Relaxed crystal structures

TlPbF3 (R3c), relaxed in PBE0:
{"group": "R3c", "cell": {"a": 6.887, "c": 15.275}, "sites": [["Tl", "6a", 0, 0, 0], ["Pb", "6a", 0, 0, 0.2395], ["F", "18b", 0.1169, 0.3966, 0.3026]]}

CsPbF3 (R3c), relaxed in PBE0:
{"group": "R3c", "cell": {"a": 6.944, "c": 16.348}, "sites": [["Cs", "6a", 0, 0, 0], ["Pb", "6a", 0, 0, 0.2457], ["F", "18b", 0.1273, 0.3715, 0.3239]]}

NaMgF3 (R3c), relaxed in PBE0:
{"group": "R3c", "cell": {"a": 5.422, "c": 13.608}, "sites": [["Na", "6a", 0, 0, 0], ["Mg", "6a", 0, 0, 0.2285], ["F", "18b", 0.0854, 0.3401, 0.3069]]}

LiMgF3 (R3c), relaxed in PBE0:
{"group": "R3c", "cell": {"a": 5.024, "c": 13.718}, "sites": [["Li", "6a", 0, 0, 0], ["Mg", "6a", 0, 0, 0.2086], ["F", "18b", 0.0312, 0.3522, 0.2815]]}

KCaF3 (R3c), relaxed in PBE0:
{"group": "R3c", "cell": {"a": 6.234, "c": 15.21}, "sites": [["K", "6a", 0, 0, 0], ["Ca", "6a", 0, 0, 0.2398], ["F", "18b", 0.0963, 0.3397, 0.3192]]}

LiSrF3 (R-3c), relaxed in PBE0:
{"group": "R-3c", "cell": {"a": 5.54, "c": 13.117}, "sites": [["Li", "6b", 0, 0, 0], ["Sr", "6a", 0, 0, 0.25], ["F", "18e", 0.4407, 0, 0.25]]}

LiBeF3 (R-3c), relaxed in PBE0:
{"group": "R-3c", "cell": {"a": 4.805, "c": 14.431}, "sites": [["Li", "6b", 0, 0, 0], ["Be", "6a", 0, 0, 0.25], ["F", "18e", 0.3072, 0, 0.25]]}

NaBeF3 (Pm-3m), relaxed in PBE0:
{"group": "Pm-3m", "cell": {"a": 3.521}, "sites": [["Na", "1a", 0, 0, 0], ["Be", "1b", 0.5, 0.5, 0.5], ["F", "3c", 0, 0.5, 0.5]]}

LiCaF3 (R3c), relaxed in PBE0:
{"group": "R3c", "cell": {"a": 5.436, "c": 14.451}, "sites": [["Ca", "6a", 0, 0, 0], ["Li", "6a", 0, 0, 0.219], ["F", "18b", 0.055, 0.343, 0.2759]]}

LiMgF3 (R-3), relaxed in PBE0:
{"group": "R-3", "cell": {"a": 5.071, "c": 13.736}, "sites": [["Li", "6c", 0, 0, 0.3603], ["Mg", "6c", 0, 0, 0.1532], ["F", "18f", 0.3109, 0.0074, 0.2464]]}

LiMgF3 (C2/m), relaxed in PBE0:
{"group": "C2/m", "cell": {"a": 12.371, "b": 3.068, "c": 5.93, "beta": 104.72}, "sites": [["Li", "4i", 0.089, 0, 0.7928], ["Mg", "4i", 0.3473, 0, 0.6879], ["F", "4i", 0.1622, 0, 0.1123], ["F", "4i", 0.494, 0, 0.2557], ["F", "4i", 0.8244, 0, 0.4421]]}
